Relaxed structures from a DFT study of W((CH3)3CN)2(N(CH3)2)2 adsorbed on W(110)

They can include metastable forms and reference structures, such as a clean host or a free molecule. Learned potentials proposed many of the starting structures, and made any amorphous part.

A slab (C12H30N4W101), relaxed in rev-vdW-DF2 with the first 50 atoms held:
147
Lattice="13.7347 0 0 -4.5782 12.9492 0 0 0 25" pbc="T T F"
W 0 0 6
W 2.747 0 6
W 5.494 0 6
W 8.241 0 6
W 10.988 0 6
W -0.916 2.59 6
W 1.831 2.59 6
W 4.578 2.59 6
W 7.325 2.59 6
W 10.072 2.59 6
W -1.831 5.18 6
W 0.916 5.18 6
W 3.663 5.18 6
W 6.41 5.18 6
W 9.156 5.18 6
W -2.747 7.769 6
W 0 7.769 6
W 2.747 7.769 6
W 5.494 7.769 6
W 8.241 7.769 6
W -3.663 10.359 6
W -0.916 10.359 6
W 1.831 10.359 6
W 4.578 10.359 6
W 7.325 10.359 6
W 0.916 1.295 8.243
W 3.663 1.295 8.243
W 6.41 1.295 8.243
W 9.157 1.295 8.243
W 11.903 1.295 8.243
W 0 3.885 8.243
W 2.747 3.885 8.243
W 5.494 3.885 8.243
W 8.241 3.885 8.243
W 10.988 3.885 8.243
W -0.916 6.475 8.243
W 1.831 6.475 8.243
W 4.578 6.475 8.243
W 7.325 6.475 8.243
W 10.072 6.475 8.243
W -1.831 9.064 8.243
W 0.916 9.064 8.243
W 3.663 9.064 8.243
W 6.409 9.064 8.243
W 9.157 9.064 8.243
W -2.747 11.654 8.243
W 0 11.654 8.243
W 2.747 11.654 8.243
W 5.494 11.654 8.243
W 8.241 11.654 8.243
W 8.234 0.016 10.478
W 10.996 0.011 10.485
W 1.838 2.573 10.478
W 4.58 2.595 10.485
W 7.314 2.6 10.484
W 10.063 2.596 10.491
W 12.811 2.579 10.485
W 0.899 5.157 10.459
W 3.637 5.188 10.498
W 6.372 5.207 10.513
W 9.143 5.187 10.484
W 11.886 5.18 10.478
W 0.017 7.748 10.498
W -2.742 7.773 10.485
W 2.747 7.769 10.493
W 5.477 7.791 10.498
W 8.236 7.766 10.485
W -0.878 10.332 10.513
W -3.649 10.352 10.484
W 1.857 10.351 10.498
W 4.594 10.382 10.459
W 7.343 10.359 10.478
W -4.569 12.943 10.492
W -1.82 12.939 10.484
W 0.914 12.944 10.485
W -0.038 3.83 12.571
W 2.757 3.826 12.624
W 8.234 3.889 12.647
W -0.974 6.465 12.625
W 6.468 9.074 12.625
W -2.74 11.65 12.647
W 2.737 11.713 12.624
W 5.532 11.709 12.571
W 0.914 1.268 12.656
W 3.671 1.268 12.654
W 6.401 1.322 12.654
W 9.158 1.322 12.656
W 11.903 1.295 12.668
W 5.494 3.886 12.665
W 10.963 3.874 12.655
W 1.777 6.397 12.714
W 7.324 6.473 12.665
W 10.044 6.473 12.654
W -1.83 9.066 12.665
W 3.717 9.142 12.714
W 9.185 9.066 12.654
W 0 11.653 12.665
W 8.266 11.665 12.655
W 4.542 6.5 12.985
W 0.952 9.039 12.985
W 2.747 7.769 14.8
H 3.014 4.522 14.95
N 1.496 6.002 14.899
H -0.407 6.937 14.936
H 5.901 8.601 14.936
N 3.998 9.537 14.899
N 4.425 6.583 14.978
N 1.068 8.956 14.978
H 2.48 11.017 14.95
H 1.328 3.899 15.15
H -0.43 5.139 15.138
H 5.925 10.399 15.139
H 5.646 4.132 15.232
H 7.144 6.192 15.22
H -1.65 9.348 15.22
H -0.151 11.407 15.232
H 4.166 11.64 15.15
C 2.022 4.726 15.395
C 0.115 6.071 15.386
C 5.379 9.467 15.386
C 3.472 10.812 15.395
C 5.229 4.515 16.184
C 5.174 6.057 16.16
C 6.651 6.501 16.164
C -1.157 9.038 16.164
C 0.32 9.482 16.161
C 0.266 11.023 16.185
H 6.794 7.577 16.299
H -1.301 7.962 16.298
H 4.26 4.039 16.359
H 1.235 11.5 16.361
H 2.145 4.732 16.497
H 0.07 6.191 16.487
H 5.424 9.348 16.487
H 3.349 10.806 16.497
H 5.912 4.185 16.981
H 7.186 5.988 16.978
H -1.692 9.55 16.978
H -0.418 11.353 16.982
C 4.48 6.565 17.436
C 1.014 8.973 17.436
H 3.436 6.214 17.479
H 4.48 7.666 17.471
H 1.014 7.872 17.471
H 2.058 9.324 17.479
H 4.993 6.201 18.339
H 0.502 9.337 18.34

A slab (C12H30N4W101), relaxed in rev-vdW-DF2 with the first 50 atoms held:
147
Lattice="13.7347 0 0 -4.5782 12.9492 0 0 0 25" pbc="T T F"
W 0 0 6
W 2.747 0 6
W 5.494 0 6
W 8.241 0 6
W 10.988 0 6
W -0.916 2.59 6
W 1.831 2.59 6
W 4.578 2.59 6
W 7.325 2.59 6
W 10.072 2.59 6
W -1.831 5.18 6
W 0.916 5.18 6
W 3.663 5.18 6
W 6.41 5.18 6
W 9.156 5.18 6
W -2.747 7.769 6
W 0 7.769 6
W 2.747 7.769 6
W 5.494 7.769 6
W 8.241 7.769 6
W -3.663 10.359 6
W -0.916 10.359 6
W 1.831 10.359 6
W 4.578 10.359 6
W 7.325 10.359 6
W 0.916 1.295 8.243
W 3.663 1.295 8.243
W 6.41 1.295 8.243
W 9.157 1.295 8.243
W 11.903 1.295 8.243
W 0 3.885 8.243
W 2.747 3.885 8.243
W 5.494 3.885 8.243
W 8.241 3.885 8.243
W 10.988 3.885 8.243
W -0.916 6.475 8.243
W 1.831 6.475 8.243
W 4.578 6.475 8.243
W 7.325 6.475 8.243
W 10.072 6.475 8.243
W -1.831 9.064 8.243
W 0.916 9.064 8.243
W 3.663 9.064 8.243
W 6.409 9.064 8.243
W 9.157 9.064 8.243
W -2.747 11.654 8.243
W 0 11.654 8.243
W 2.747 11.654 8.243
W 5.494 11.654 8.243
W 8.241 11.654 8.243
W 0.013 0.025 10.45
W 2.754 0.002 10.483
W -0.918 2.596 10.482
W 1.838 2.598 10.492
W 4.583 2.586 10.494
W 7.332 2.586 10.487
W 10.071 2.59 10.483
W 0.91 5.18 10.487
W 3.657 5.171 10.482
W 6.409 5.172 10.488
W 9.158 5.187 10.486
W 11.894 5.186 10.485
W -0.009 7.776 10.48
W 2.738 7.768 10.476
W 5.487 7.761 10.467
W 8.214 7.782 10.508
W 10.955 7.791 10.51
W 4.603 10.342 10.502
W 7.336 10.349 10.512
W -3.665 10.373 10.475
W -0.912 10.358 10.478
W 1.837 10.364 10.48
W 0.921 12.947 10.488
W 3.687 12.931 10.5
W 6.424 12.941 10.485
W 0.913 1.298 12.633
W 9.164 1.306 12.643
W 11.919 1.316 12.624
W 10.984 3.898 12.644
W 4.549 6.442 12.612
W 7.329 6.439 12.628
W -0.907 6.472 12.632
W 1.802 6.463 12.641
W -1.818 9.081 12.649
W 0.91 9.064 12.645
W 3.613 9.059 12.616
W -2.735 11.677 12.608
W 0.017 11.661 12.649
W 2.749 11.66 12.644
W 3.67 1.299 12.663
W 6.416 1.292 12.66
W 0.002 3.892 12.662
W 2.737 3.871 12.666
W 5.49 3.857 12.653
W 8.241 3.869 12.655
W 10.086 6.478 12.671
W 8.243 11.672 12.673
W 6.32 8.986 12.834
W 5.555 11.659 12.827
W 9.157 9.113 12.951
H 10.853 6.91 14.821
N 6.256 8.955 14.814
H 4.384 6.692 14.901
H -1.681 8.919 14.885
N 9.208 9.17 14.945
W 7.611 10.413 14.941
H 6.769 6.287 15.023
N 5.572 11.806 14.993
H 9.543 0.914 15.082
H 11.326 0.626 15.192
H 3.467 11.934 15.321
H -3.601 12.164 15.335
H 3.669 8.267 15.385
H 4.149 10.28 15.374
C 10.338 0.232 15.48
C 4.342 11.324 15.64
C 4.399 7.494 15.675
H -2.275 10.397 15.724
C 10.364 7.12 15.803
C -2.208 9.306 15.794
H 9.442 6.535 15.879
C 5.808 8.04 15.903
C 6.767 6.85 15.981
C 10.156 8.636 15.965
H 7.78 7.191 16.195
H 0.276 0.521 16.314
N 8.331 11.663 16.322
C -4.135 12.374 16.271
H 10.241 0.286 16.581
H 11.076 6.747 16.557
H 4.029 7 16.589
H -1.533 9.038 16.623
H 4.41 11.419 16.742
H 6.449 6.137 16.759
H -3.484 12.1 17.126
C 5.833 8.76 17.265
H 5.039 9.511 17.343
C 9.676 8.905 17.402
H 6.802 9.253 17.429
H 8.698 8.443 17.591
H 9.6 9.98 17.596
H 6.651 11.499 17.6
C 7.661 11.927 17.583
H 12.164 0.066 17.773
H 5.691 8.03 18.077
H 10.392 8.473 18.117
H 8.226 11.488 18.43
